Relaxed structures: amorphous SiO2/HfO2 with an oxide layer of 50% B and 50% Na

Each slab has the added oxide between SiO2 below and HfO2 above. Learned potentials melted, quenched and relaxed it. DFT then relaxed only its middle, for up to 12 steps.

A slab (B4Hf24Na4O104Si24), relaxed in r2SCAN:
160
Lattice="10.5 0 0 0 10.5 0 0 0 29" pbc="T T F"
O 5.676 0.878 5.457
O 5.989 3.707 5.59
O 4.788 8.552 5.673
O 7.83 5.786 5.865
O 5.156 6.067 6.22
Si 5.959 2.256 6.34
O -0.001 6.681 6.312
Si 5.198 10.013 6.277
Si 6.423 5.077 6.366
O 2.629 6.923 6.352
Si 4.192 7.309 6.579
O 2.158 2.069 6.734
O 1.403 4.589 6.729
Si 8.938 6.659 6.72
O 8.448 8.192 6.713
O 8.978 0.225 6.948
O 3.774 10.405 6.946
O 7.445 2.252 6.963
Si 1.363 6.176 7.052
O 10.113 2.678 7.255
O 6.44 9.789 7.298
O 4.737 2.256 7.44
Si 1.163 3.161 7.416
Si 3.377 1.341 7.53
Si 8.029 9.513 7.506
Si 8.837 1.728 7.56
O 6.666 4.734 7.96
O 8.926 6.031 8.23
O 4.245 7.67 8.177
O 1.363 6.406 8.68
O 6.693 7.176 8.801
Si 7.486 5.762 8.914
O 2.813 1.052 9.027
O 1.645 3.34 8.971
O 8.263 9.516 9.116
O 8.643 1.626 9.168
Si 5.213 7.354 9.418
Si 7.913 0.428 9.988
Si 2.542 2.353 9.967
O 6.331 0.866 10.141
O 4.816 5.973 10.145
Si 1.248 6.167 10.298
O 4.117 2.658 10.362
O 7.799 5.536 10.443
O 5.171 8.564 10.514
O 0.694 7.666 10.746
O 10.491 5.233 10.838
Si 5.55 2.109 10.886
O 6.592 3.322 10.937
Na 8.916 7.723 10.909
B 1.315 8.859 10.949
O 2.573 5.715 11.007
O 2.658 8.99 10.975
O 0.516 9.96 11.105
O 1.662 2.109 11.272
O 8.547 0.257 11.461
Si 7.079 4.698 11.644
Si 4.196 5.733 11.72
Si 4.047 8.621 11.709
O 5.941 5.582 12.275
Si 9.92 10.277 12.261
Si 9.982 4.893 12.361
O 5.381 1.687 12.471
O 8.439 4.287 12.472
O 4.004 7.211 12.463
O 3.816 4.431 12.651
Si 1.137 2.269 12.8
O 4.326 9.803 12.767
O 0.388 3.702 12.985
O 10.467 1.109 13.057
O 9.607 8.956 13.093
O 10.071 6.188 13.289
Si 5.211 0.396 13.534
Na 7.934 2.197 13.677
O 2.335 2.233 13.838
O 6.704 10.341 13.863
Hf 4.285 3.167 14.073
O 6.165 3.893 14.478
Hf 9.231 7.51 14.629
O 4.591 1.198 14.756
B 6.769 9.37 14.889
Na 1.516 4.727 14.977
O 7.897 5.999 15.157
O 7.946 8.863 15.237
Si 7.075 4.691 15.548
O 5.601 8.981 15.479
Na 2.576 0.873 15.726
O 3.662 3.904 15.741
O 8.187 3.417 15.839
O 0.095 7.759 15.969
O 0.162 3.228 16.101
B 9.382 2.935 16.393
B 5.684 8.739 16.876
O 6.272 4.742 17.045
O 5.596 7.484 17.362
O 1.967 10.052 17.45
O 9.1 2.126 17.484
Hf 0.423 8.841 17.638
O 5.846 9.861 17.626
O 9.387 9.945 17.623
Hf 4.064 3.675 17.66
O 2.209 4.907 17.701
O 2.644 2.316 18.037
O 9.339 4.611 17.969
O 5.571 2.371 18.106
Hf 0.712 3.517 18.145
Hf 7.498 3.384 18.203
O 0.541 7.178 18.849
Hf 5.786 6.464 19.059
O 7.678 7.194 19.116
Hf 5.947 0.547 19.172
Hf 2.19 0.61 19.152
Hf 9.242 0.651 19.186
O 0.486 1.91 19.307
Hf 9.247 6.095 19.29
Hf 2.373 6.173 19.285
O 4.218 4.779 19.401
O 3.943 7.308 19.382
O 7.618 1.918 19.494
O 7.428 4.73 19.678
O 0.556 9.878 19.675
O 4.04 10.457 19.674
O 0.653 4.754 19.768
O 7.592 9.973 19.761
O 2.314 0.661 21.337
O 5.814 0.664 21.337
O 9.307 0.666 21.338
O 2.315 5.911 21.336
O 5.813 5.914 21.336
O 9.306 5.915 21.337
O 2.319 3.385 21.528
O 5.819 3.388 21.534
O 9.319 3.389 21.534
O 2.32 8.636 21.529
O 5.82 8.638 21.534
O 9.318 8.64 21.534
Hf 0.569 4.502 21.82
Hf 4.069 4.503 21.82
Hf 7.567 4.505 21.823
Hf 0.569 9.752 21.821
Hf 4.07 9.752 21.822
Hf 7.568 9.755 21.825
Hf 2.319 1.916 22.92
Hf 5.819 1.917 22.923
Hf 9.318 1.919 22.923
Hf 2.319 7.165 22.919
Hf 5.819 7.165 22.922
Hf 9.318 7.168 22.922
O 0.566 0.623 23.29
O 4.069 0.622 23.293
O 7.564 0.626 23.297
O 0.571 3.063 23.347
O 4.067 3.064 23.347
O 7.57 3.067 23.349
O 0.566 5.872 23.288
O 4.069 5.871 23.292
O 7.564 5.875 23.295
O 0.571 8.313 23.346
O 4.068 8.313 23.348
O 7.57 8.316 23.349

A slab (B4Hf24Na4O104Si24), relaxed in r2SCAN:
160
Lattice="10.5 0 0 0 10.5 0 0 0 28" pbc="T T F"
O 8.543 4.627 5.146
O 1.223 1.496 5.178
O 0.797 4.043 5.17
O 10.306 6.548 5.168
O 5.775 4.204 5.407
O 3.434 2.932 5.462
O 0.224 9.252 5.506
Si 10.056 5 5.651
Si 1.808 2.898 5.787
Si 1.114 0.074 5.959
Si 7.151 4.893 5.971
O 6.842 6.506 6.003
O 2.092 7.518 5.999
O 2.669 10.062 6.012
Si 0.482 7.724 6.051
O 4.549 8.046 6.309
Si 4.738 3.371 6.365
Si 3.081 8.616 6.646
Si 5.918 7.465 6.94
O 5.706 2.26 7.135
O 0.391 0.531 7.327
O 10.038 4.964 7.282
O 1.788 3.089 7.424
O 7.397 4.171 7.417
O 6.677 8.809 7.421
O 8.363 1.619 7.512
O 4.088 4.281 7.561
O 0.072 7.45 7.626
Si 7.131 2.637 7.902
Si 9.507 0.617 8.134
O 5.611 6.534 8.232
O 2.691 8.867 8.212
O 8.942 9.605 8.239
Si 2.647 4.184 8.296
O 1.87 5.605 8.286
Si 0.286 5.98 8.307
Si 7.537 9.067 8.767
O 6.901 2.646 9.518
O 9.849 1.049 9.608
Si 6.331 6.635 9.639
O 7.574 7.686 9.594
Si 2.854 9.348 9.735
O 6.882 10.207 9.704
O 10.179 5.805 9.798
O 2.882 3.908 9.895
O 4.367 9.853 10.03
O 1.884 0.085 10.115
O 6.991 5.332 10.28
O 9.775 3.295 10.618
O 5.117 7.126 10.589
O 2.508 8.161 10.804
Si 5.71 10.237 10.819
Si 9.651 1.726 11.025
Si 6.837 2.32 11.109
Si 10.135 4.787 11.06
O 5.636 1.254 11.404
Si 2.472 3.751 11.482
Si 1.751 0.697 11.632
O 8.164 1.531 11.588
O 2.41 2.149 11.63
O 1.099 4.649 11.743
Si 7.254 5.166 11.87
O 0.192 0.973 11.999
O 6.044 9.128 11.983
O 6.706 3.646 12.081
O 8.902 5.299 12.086
Si 5.429 7.621 12.082
Si 2.612 8.446 12.406
O 6.463 6.431 12.642
O 2.483 10.074 12.587
O 3.48 4.273 12.654
O 4.056 7.788 12.942
O 1.501 7.633 13.212
O 9.508 3.243 13.702
O 9.796 7.153 13.909
B 3.569 3.817 13.978
B 0.359 7.985 14.033
B 8.784 2.308 14.181
O 3.024 2.587 14.226
Hf 9.63 5.261 14.476
O 7.985 1.438 14.564
Na 5.876 2.029 14.931
O 4.247 4.551 14.9
Na 2.588 6.435 14.914
Na 6.008 6.543 14.925
O 0.475 8.99 14.885
O 7.733 4.952 14.968
O 0.875 4.686 15.118
O 1.134 1.45 15.408
B 2.153 2.307 15.37
Na 7.665 9.838 16.398
O 2.814 8.278 16.534
O 5.805 8.272 16.517
O 5.676 0.533 16.622
O 2.528 3.043 16.552
O 9.598 5.814 16.624
Hf 0.977 9.943 16.555
O 9.678 0.176 16.857
O 2.79 0.335 16.857
Hf 7.737 4.571 16.933
O 5.949 5.68 16.884
O 6.285 3.183 16.99
O 2.561 5.564 16.982
O 9.286 3.252 17.135
Hf 4.315 4.429 17.136
Hf 4.361 9.524 17.13
Hf 0.768 4.414 17.151
O 0.652 8.245 17.909
Hf 5.937 1.627 18.245
Hf 9.69 1.559 18.239
Hf 2.546 7.137 18.242
Hf 6.092 7.176 18.248
O 7.907 8.153 18.184
Hf 2.566 1.732 18.318
Hf 9.547 7.109 18.315
O 0.891 2.917 18.496
O 4.242 2.941 18.464
O 0.914 0.405 18.732
O 7.791 0.915 18.715
O 7.847 5.609 18.722
O 4.319 8.233 18.676
O 4.343 0.397 18.818
O 4.299 5.715 18.759
O 0.755 5.751 18.756
O 2.569 1.638 20.409
O 6.074 1.638 20.41
O 9.562 1.641 20.415
O 2.578 6.893 20.415
O 6.073 6.891 20.419
O 9.572 6.893 20.423
O 2.573 4.364 20.6
O 6.072 4.363 20.609
O 9.569 4.367 20.613
O 2.568 9.613 20.608
O 6.072 9.61 20.611
O 9.568 9.613 20.615
Hf 0.818 0.23 20.898
Hf 4.321 0.226 20.892
Hf 7.818 0.23 20.899
Hf 0.823 5.483 20.899
Hf 4.323 5.482 20.897
Hf 7.82 5.483 20.905
Hf 2.571 2.895 21.991
Hf 6.069 2.89 21.996
Hf 9.568 2.895 21.999
Hf 2.571 8.144 22.002
Hf 6.07 8.143 22.005
Hf 9.57 8.146 22.009
O 0.818 1.603 22.366
O 4.321 1.599 22.361
O 7.816 1.6 22.372
O 0.824 4.043 22.421
O 4.317 4.041 22.422
O 7.818 4.042 22.429
O 4.321 6.849 22.375
O 0.829 6.851 22.374
O 7.819 6.851 22.381
O 0.82 9.294 22.429
O 4.32 9.292 22.425
O 7.818 9.294 22.433

A slab (B4Hf24Na4O104Si24), relaxed in r2SCAN:
160
Lattice="10.5 0 0 0 10.5 0 0 0 28" pbc="T T F"
O 4.267 8.167 5.024
O 5.078 5.465 5.078
O 4.216 2.88 5.153
O 3.462 0.288 5.267
O 1.594 2.156 5.547
O 9.48 2.924 5.465
O 6.843 3.628 5.517
Si 5.203 6.975 5.704
O 1.657 8.867 5.663
Si 3.172 1.799 5.824
Si 5.261 3.991 5.778
O 6.788 7.422 5.806
Si 3.259 9.254 5.775
O 10.28 0.239 5.9
O 8.656 5.58 5.987
O 9.494 8.159 6.036
Si 0.085 1.847 6.096
Si 8.335 3.964 6.091
Si 0.212 9.227 6.387
Si 8.275 7.118 6.468
O 4.516 6.729 7.143
O 3.715 9.208 7.345
O 3.427 1.845 7.435
O 4.916 3.97 7.39
O 0.013 2.103 7.697
O 8.313 3.641 7.672
O 6.735 10.047 7.941
O 0.502 9.185 8.005
O 8.092 7.309 8.088
Si 3.869 7.798 8.143
Si 4.4 2.756 8.363
Si 9.313 2.744 8.566
O 2.362 7.375 8.571
O 5.733 1.923 8.758
Si 6.915 0.748 8.872
O 8.355 1.523 9.003
Si 1.042 8.12 9.05
O 10.352 7.096 9.465
Si 8.786 7.568 9.488
O 3.592 3.401 9.588
O 4.592 7.894 9.63
O 8.789 9.126 9.915
O 9.89 3.37 9.981
O 1.547 9.04 10.252
O 6.851 0.36 10.59
O 7.954 6.78 10.642
Si 3.059 4.31 10.819
O 1.471 4.648 10.829
O 3.83 5.712 10.91
Si 4.316 7.239 11.093
Si 8.114 9.982 11.094
Na 4.969 1.603 11.223
Si 0.15 3.812 11.347
O 9.343 0.326 11.781
Si 1.859 8.974 11.801
O 3.439 3.274 12.036
O 5.676 7.185 11.976
Si 7.288 7.33 12.005
O 3.213 8.11 11.993
O 1.718 0.08 12.224
O 7.6 8.916 12.237
O 0.869 2.696 12.337
O 9.582 4.611 12.313
O 0.377 8.673 12.539
Si 0.131 10.344 12.616
Si 2.284 3.002 13.197
O 7.951 6.522 13.246
Si 8.975 5.312 13.657
O 2.166 4.409 13.963
O 10.342 0.369 14.128
O 2.831 1.796 14.126
O 8.06 4.333 14.609
O 10.154 5.826 14.633
B 9.109 0.267 14.848
Na 10.4 8.06 14.765
O 8.392 1.434 14.938
O 1.807 9.207 14.932
O 8.766 9.605 15.39
Hf 1.624 0.811 15.5
O 0.774 2.655 15.546
O 3.631 6.972 15.498
Na 6.394 8.668 15.52
Hf 1.009 4.543 15.595
Si 3.062 8.475 15.646
O 4.173 9.671 15.669
Na 4.482 2.499 15.92
B 7.647 4.198 15.902
B 7.859 1.762 16.152
O 7.17 2.953 16.309
O 0.197 0.451 16.941
O 7.575 5.159 16.879
O 2.289 5.039 17.073
O 2.661 1.019 17.204
O 8 0.951 17.227
O 10.415 7.98 17.238
O 10.251 4.751 17.257
O 2.601 8.323 17.281
O 5.36 1.077 17.391
O 7.862 8.042 17.386
O 5.103 8.137 17.489
Hf 3.937 6.357 17.562
Hf 9.208 9.688 17.575
O 4.725 4.288 17.662
Hf 9.232 6.397 17.729
Hf 4.171 10.032 17.763
B 4.299 3.431 18.69
Hf 1.251 0.957 18.751
Hf 1.233 4.57 18.827
Hf 6.688 1.153 18.884
Hf 6.685 4.522 18.856
Hf 1.314 8.098 18.872
Hf 6.521 8.081 18.912
O 0.509 2.75 18.961
O 5.515 6.249 18.97
O 0.132 9.766 19.135
O 3.038 3.256 19.16
O 0.192 6.372 19.186
O 2.78 6.467 19.231
O 5.377 2.883 19.338
O 7.885 2.918 19.29
O 8.008 6.234 19.315
O 2.729 9.914 19.308
O 5.528 9.884 19.271
O 8.017 9.909 19.259
O 1.623 1.133 20.965
O 6.873 1.13 20.966
O 1.623 4.631 20.967
O 6.87 4.632 20.967
O 1.623 8.132 20.964
O 6.873 8.128 20.965
O 4.151 1.133 21.166
O 9.403 1.129 21.165
O 4.151 4.635 21.165
O 9.401 4.627 21.166
O 4.152 8.133 21.163
O 9.401 8.13 21.163
Hf 3.04 2.883 21.45
Hf 8.29 6.379 21.45
Hf 3.04 9.882 21.45
Hf 8.291 9.88 21.45
Hf 8.29 2.878 21.451
Hf 3.039 6.384 21.45
Hf 0.379 1.128 22.553
Hf 5.626 1.131 22.552
Hf 0.377 4.627 22.553
Hf 5.625 4.632 22.553
Hf 0.376 8.128 22.551
Hf 5.628 8.131 22.552
O 1.674 2.88 22.923
O 6.921 2.88 22.922
O 1.674 6.382 22.924
O 6.925 6.383 22.924
O 1.674 9.88 22.923
O 6.923 9.883 22.922
O 4.48 2.884 22.978
O 9.733 2.877 22.978
O 4.483 6.385 22.977
O 9.734 6.378 22.975
O 4.482 9.881 22.977
O 9.733 9.878 22.977

A slab (B4Hf24Na4O104Si24), relaxed in r2SCAN:
160
Lattice="10.5 0 0 0 10.5 0 0 0 28" pbc="T T F"
O 6.141 0.869 5.041
O 5.346 5.989 5.219
O 4.824 8.987 5.162
O 8.602 1.873 5.328
O 6.362 3.542 5.267
O 3.577 0.885 5.661
Si 7.016 2.098 5.668
Si 4.957 0.007 5.769
O 0.947 1.643 5.802
O 10.083 3.88 5.791
Si 5.143 7.518 5.829
O 1.465 5.712 5.895
O 9.335 6.486 5.852
Si 9.977 2.309 6.136
Si 5.979 4.816 6.197
Si 10.425 5.354 6.347
O 6.708 7.78 6.309
Si 2.174 0.802 6.482
O 1.809 9.721 6.453
Si 7.979 6.825 6.727
O 3.753 7.246 6.692
O 7.331 5.355 6.916
Si 2.366 6.455 7.046
O 6.782 2.084 7.28
O 5.356 10.391 7.366
O 5.014 4.557 7.478
O 1.222 7.476 7.591
O 9.706 1.882 7.683
Si 1.21 9.049 7.801
O 10.347 5.186 7.962
O 8.545 7.534 8.047
Si 6.513 0.741 8.137
O 2.41 1.189 8.078
O 10.334 9.829 8.076
O 2.702 5.34 8.173
O 7.905 10.429 8.156
Si 9.359 0.531 8.517
Si 4.13 4.897 8.794
O 2.227 9.223 9.146
O 3.69 3.349 9.345
Si 2.849 1.955 9.43
Si 9.92 5.026 9.505
O 6.053 1.298 9.609
Si 8.114 7.255 9.582
O 8.49 5.718 9.84
O 6.548 7.49 9.914
O 9.768 0.979 10
O 9.729 3.513 9.954
O 4.576 5.708 10.054
O 3.606 0.803 10.275
O 1.508 2.099 10.303
O 0.527 5.757 10.454
Si 3.094 9.743 10.466
O 8.957 8.217 10.6
O 4.583 8.992 10.591
Si 10.467 2.328 10.764
O 7.583 10.437 10.948
Si 6.55 1.154 11.153
Si 5.686 8.005 11.209
O 7.477 2.451 11.582
Si 4.112 5.613 11.606
Si 8.223 9.19 11.689
O 2.317 9.607 11.842
Si 1.017 5.18 11.91
Na 0.594 8.193 11.909
O 0.888 3.613 12.021
O 2.568 5.752 11.989
O 4.887 6.919 12.126
O 9.747 1.895 12.231
O 4.601 4.159 12.207
O 6.865 8.469 12.277
O 5.671 0.828 12.507
Na 2.597 2.101 12.542
B 8.435 2.121 12.509
O 9.354 9.612 12.726
O 0.195 5.995 13.054
B 5.199 4.166 13.432
Na 3.491 9.463 13.736
O 8.113 1.776 13.798
O 5.576 3.058 14.146
O 5.432 5.326 14.097
Hf 9.626 0.29 14.301
Hf 6.209 1.103 14.473
O 8.453 7.171 14.492
O 5.218 8.191 14.616
O 0.433 1.732 14.772
Hf 9.782 5.676 14.791
O 2.308 7.573 14.848
B 1.034 2.936 15.03
O 2.452 3.005 14.958
O 8.19 4.493 15.01
O 0.282 9.328 15.008
O 7.698 10.166 15.048
O 0.401 4.083 15.35
Hf 4.124 6.693 15.266
Hf 7.072 8.188 15.299
O 4.692 0.376 15.486
Hf 6.455 4.316 15.705
Si 1.1 8.163 15.765
B 3.257 3.442 16.013
O 3.894 4.664 16.028
O 6.284 6.331 16.241
O 0.066 6.939 16.29
O 6.544 2.235 16.448
O 3.875 7.33 17.034
O 3.458 2.629 17.082
O 1.493 8.682 17.244
O 7.454 8.309 17.315
Hf 4.39 0.864 17.422
O 7.056 4.481 17.79
Hf 7.036 6.469 18.146
O 2.961 10.391 18.222
O 5.464 9.689 18.319
Hf 7.09 2.583 18.385
Na 3.517 5.102 18.432
Hf 0.09 7.737 18.456
Hf 3.512 8.492 18.508
O 9.402 9.264 18.721
O 8.343 1.139 18.776
Hf 7.514 9.711 18.843
O 8.951 6.568 18.938
O 5.454 1.763 18.984
O 5.368 6.781 19.064
O 1.958 7.022 19.067
O 0.173 2.88 20.63
O 3.666 2.882 20.628
O 7.174 2.879 20.627
O 0.171 8.129 20.625
O 3.666 8.132 20.625
O 7.174 8.13 20.623
O 0.175 0.353 20.82
O 3.674 0.357 20.819
O 7.176 0.354 20.821
O 0.177 5.601 20.821
O 3.674 5.605 20.82
O 7.176 5.603 20.815
Hf 1.924 1.474 21.113
Hf 5.426 1.471 21.111
Hf 8.926 1.471 21.113
Hf 1.924 6.722 21.111
Hf 5.426 6.721 21.106
Hf 8.927 6.72 21.108
Hf 0.175 4.136 22.214
Hf 3.674 4.139 22.211
Hf 7.176 4.138 22.208
Hf 0.174 9.384 22.21
Hf 3.674 9.388 22.209
Hf 7.175 9.384 22.208
O 1.926 0.037 22.639
O 5.425 0.035 22.638
O 8.926 0.034 22.639
O 1.924 2.846 22.585
O 5.424 2.847 22.579
O 8.925 2.844 22.583
O 1.927 5.288 22.641
O 5.428 5.287 22.635
O 8.924 5.287 22.637
O 1.922 8.096 22.581
O 5.425 8.095 22.574
O 8.924 8.093 22.577

A slab (B4Hf24Na4O104Si24), relaxed in r2SCAN:
160
Lattice="10.5 0 0 0 10.5 0 0 0 28" pbc="T T F"
O 1.266 4.502 5.229
O 0.423 7.21 5.338
O 9.204 5.132 5.406
O 2.024 1.841 5.555
O 6.231 4.824 5.594
O 1.295 9.807 5.622
O 7.524 7.031 5.663
O 6.347 9.361 5.744
Si 0.225 5.643 5.794
O 9.134 9.117 5.777
O 3.734 3.728 5.938
Si 7.704 5.474 6.001
Si 2.143 3.384 6.058
Si 0.193 8.676 6.063
O 3.873 10.435 6.146
Si 7.675 8.526 6.224
Si 2.305 0.413 6.288
Si 4.957 4.532 6.623
Si 5.14 9.681 6.819
O 4.251 5.845 7.261
O 0.579 5.734 7.388
O 7.866 5.01 7.549
O 1.551 3.405 7.6
O 4.654 8.32 7.559
O 0.396 8.59 7.654
O 5.615 3.677 7.839
O 7.579 8.41 7.85
O 2.048 0.667 7.872
O 5.914 10.472 8.021
O 7.849 2.363 8.289
Si 4.088 7.032 8.348
Si 7.139 3.821 8.369
Si 1.022 4.642 8.512
O 2.556 7.418 8.699
Si 7.001 9.549 8.844
Si 1.189 8.236 9.002
O 8.124 0.061 9.407
O 2.256 5.046 9.447
Si 2.071 0.648 9.485
O 10.471 3.951 9.546
Si 7.765 1.604 9.737
O 4.552 6.308 9.739
O 0.203 7.28 9.843
O 1.614 9.599 9.834
O 3.591 1.088 9.898
O 7.081 4.351 9.868
O 1.04 1.654 10.25
O 6.522 8.717 10.166
O 6.214 1.71 10.264
O 4.3 3.671 10.327
Si 3.591 5.114 10.338
Si 4.667 2.108 10.602
O 8.946 2.135 10.71
Si 10.434 2.778 10.692
O 9.053 5.489 11.046
Si 9.889 6.827 11.146
Si 7.501 4.971 11.311
O 6.713 6.433 11.545
Si 7.134 7.99 11.498
O 8.824 8.013 11.55
O 3.06 5.537 11.818
O 4.435 1.894 12.165
O 0.26 3.289 12.231
O 0.538 6.611 12.293
O 7.256 4.015 12.495
O 6.677 8.744 12.833
Si 1.961 6.097 12.859
O 2.595 7.429 13.537
Si 4.589 2.215 13.719
Na 9.343 8.39 13.745
Si 0.286 3.788 13.789
O 1.719 4.769 13.886
Na 6.404 5.379 13.992
O 5.012 3.692 14.227
O 9.595 4.808 14.205
O 5.49 0.979 14.278
O 3.123 2.198 14.428
B 3.7 7.456 14.367
Hf 6.139 9.685 14.539
O 4.38 8.621 14.556
Na 2.902 10.399 14.629
O 8.211 10.117 14.686
O 0.373 2.644 14.926
B 9.406 6.017 14.851
O 4.023 6.299 15.026
O 8.129 6.52 15.049
O 0.005 6.82 15.155
Hf 3.379 4.074 15.363
B 8.842 9.985 15.854
Na 7.18 1.58 16.474
O 8.936 8.774 16.532
O 6.199 9.951 16.518
O 1.937 0.141 16.625
O 9.428 0.532 16.58
Hf 0.784 1.73 16.71
O 2.491 2.896 16.84
O 4.847 4.69 16.769
O 2.232 5.41 16.778
O 2.362 7.961 16.791
O 5.894 7.377 16.938
O 9.383 5.686 17.104
Hf 0.708 6.798 17.067
Hf 7.78 6.978 17.124
Hf 4.011 6.771 17.186
O 5.345 2.08 17.538
O 7.632 3.226 17.91
O 0.31 3.123 18.136
Hf 2.214 9.507 18.242
O 0.401 8.398 18.327
B 4.325 1.822 18.362
Hf 5.755 3.965 18.371
Hf 2.219 4.185 18.445
Hf 5.966 9.35 18.361
Hf 9.271 9.804 18.426
Hf 9.157 4.272 18.459
O 4.085 8.489 18.456
O 7.713 8.309 18.641
O 0.506 0.448 18.808
O 3.934 0.558 18.773
O 7.369 5.601 18.752
O 7.515 0.324 18.868
O 0.661 5.616 18.861
O 3.876 5.634 18.876
O 3.896 2.98 19.033
O 2.236 4.476 20.501
O 5.74 4.468 20.504
O 9.236 4.471 20.501
O 2.231 9.722 20.5
O 5.738 9.719 20.506
O 9.228 9.722 20.504
O 2.237 1.746 20.702
O 5.737 1.743 20.709
O 9.235 1.747 20.705
O 2.235 6.999 20.686
O 5.734 6.993 20.694
O 9.232 6.996 20.691
Hf 0.484 0.632 20.99
Hf 3.985 0.632 20.996
Hf 7.486 0.629 20.997
Hf 0.483 5.881 20.979
Hf 3.982 5.879 20.984
Hf 7.484 5.877 20.984
Hf 2.237 3.218 22.086
Hf 5.738 3.214 22.091
Hf 9.238 3.217 22.089
Hf 2.233 8.463 22.08
Hf 5.735 8.46 22.084
Hf 9.233 8.461 22.083
O 0.488 2.066 22.517
O 3.986 2.066 22.523
O 7.488 2.064 22.525
O 0.486 4.507 22.452
O 3.984 4.506 22.456
O 7.489 4.505 22.459
O 0.484 7.311 22.506
O 3.981 7.31 22.51
O 7.483 7.308 22.511
O 7.482 9.749 22.464
O 0.48 9.752 22.455
O 3.979 9.75 22.458

A slab (B4Hf24Na4O104Si24), relaxed in r2SCAN:
160
Lattice="10.5 0 0 0 10.5 0 0 0 29" pbc="T T F"
O 4.432 2.27 5.43
O 1.666 3.479 5.547
O 6.175 0.134 5.715
O 7.003 2.709 5.848
O 9.395 3.806 5.774
O 8.606 9.774 6.099
Si 5.783 1.675 6.157
Si 3.135 2.977 6.163
O 7.207 5.324 6.39
O 6.801 7.912 6.372
O 0.163 8.031 6.422
Si 0.353 3.848 6.498
Si 7.929 3.869 6.5
Si 7.053 9.508 6.541
O 0.58 0.2 6.655
O 3.737 4.37 6.728
Si 10.016 9.482 6.838
O 2.503 6.864 6.875
O 0.433 5.36 7.115
O 2.725 1.775 7.168
Si 6.63 6.561 7.277
Si 0.928 6.899 7.328
Si 3.577 5.791 7.474
O 0.365 2.667 7.645
O 5.041 6.431 7.565
Si 1.262 1.297 7.658
O 5.627 1.62 7.791
O 8.175 3.65 8.087
O 6.676 9.743 8.114
O 9.646 9.429 8.406
O 7.392 6.573 8.721
Si 6.426 0.661 8.849
O 2.892 5.455 8.905
O 0.65 7.372 8.883
O 1.536 0.612 9.087
O 7.923 1.244 9.112
Si 7.938 2.825 9.457
Si 10.31 8.563 9.595
Si 8.155 6.67 10.132
O 5.578 0.5 10.184
O 6.555 3.282 10.17
O 9.138 5.411 10.169
Si 3.575 5.181 10.345
O 4.919 6.034 10.319
O 9.078 7.966 10.421
Si 1.746 0.117 10.611
O 9.088 2.889 10.58
O 4.018 3.64 10.591
O 5.396 8.52 10.595
O 0.713 9.337 10.716
O 3.234 10.05 10.843
O 0.732 4.163 11.131
Si 4.823 9.927 11.116
Si 9.638 4.264 11.167
Si 5.433 3.296 11.347
Si 5.598 7.08 11.314
O 7.161 6.701 11.383
O 2.69 5.667 11.63
O 1.416 1.187 11.77
O 5.288 1.964 12.216
Si 1.621 4.707 12.366
O 5.799 4.431 12.464
O 9.152 4.597 12.678
O 5.082 9.97 12.746
O 4.965 7.158 12.762
O 2.224 3.413 13.093
Na 0.771 8.024 13.149
Si 1.763 1.85 13.237
O 0.683 5.603 13.379
B 9.823 5.291 13.66
O 2.967 1.081 13.946
Hf 4.944 1.335 14.057
O 0.392 1.872 14.091
Si 6.026 4.152 14.055
Hf 4.745 8.496 14.143
O 7.338 3.178 14.217
O 2.792 8.128 14.314
O 4.869 3.212 14.726
O 9.224 5.714 14.774
B 7.75 2.099 14.942
O 6.163 5.51 14.87
O 6.937 0.991 15.089
B 10.061 1.361 15.055
O 6.371 8.209 15.213
O 4.723 10.233 15.422
O 10.163 0.13 15.546
O 9.022 2.197 15.465
O 0.429 7.935 15.544
Si 2.027 8.041 15.743
Hf 7.684 6.548 15.777
O 8.401 8.339 16.54
O 2.157 9.482 16.496
O 2.734 6.868 16.592
Hf 6.699 9.79 16.643
Na 5.205 4.644 16.877
Hf 10.146 9.236 16.945
Hf 3.565 0.247 17.103
O 2.999 2.106 17.131
Na 9.582 4.185 17.225
O 7.564 5.498 17.325
O 5.315 8.73 17.645
O 5.467 0.86 17.69
O 8.257 10.293 17.961
O 0.381 2.527 18.208
O 0.857 8.063 18.339
O 0.535 0.173 18.409
O 3.564 4.882 18.422
O 0.967 4.997 18.444
Hf 2.255 6.395 18.449
Hf 2.264 3.327 18.509
B 10.479 1.409 18.811
O 3.345 10.211 19.112
Hf 4.981 1.327 19.628
Hf 4.962 8.583 19.569
Na 7.275 5.387 19.664
Hf 1.343 9.332 19.762
O 9.602 1.421 19.86
O 3.132 2.36 20.008
O 2.929 7.775 19.985
O 6.201 10.136 20.006
Hf 8.318 10.273 19.966
O 6.416 2.445 20.108
O 6.374 7.442 20.106
O 9.873 9.043 20.228
O 1.181 0.901 21.723
O 4.683 0.905 21.723
O 8.189 0.9 21.724
O 1.18 6.15 21.724
O 4.679 6.153 21.722
O 8.189 6.152 21.724
O 1.181 3.429 21.919
O 4.677 3.432 21.916
O 8.178 3.429 21.921
O 1.177 8.679 21.923
O 4.677 8.68 21.919
O 8.175 8.678 21.922
Hf 2.928 2.317 22.206
Hf 6.427 2.319 22.208
Hf 9.929 2.316 22.207
Hf 2.926 7.568 22.208
Hf 6.425 7.567 22.209
Hf 9.926 7.566 22.209
Hf 1.18 4.902 23.308
Hf 4.678 4.903 23.307
Hf 8.181 4.902 23.308
Hf 1.178 10.153 23.309
Hf 4.678 10.154 23.308
Hf 8.178 10.152 23.308
O 2.928 0.948 23.679
O 6.43 0.947 23.678
O 9.93 0.946 23.681
O 2.93 3.757 23.733
O 6.426 3.758 23.732
O 9.93 3.756 23.73
O 2.928 6.198 23.681
O 6.429 6.197 23.678
O 9.93 6.197 23.683
O 2.928 9.008 23.734
O 6.424 9.006 23.736
O 9.925 9.006 23.733
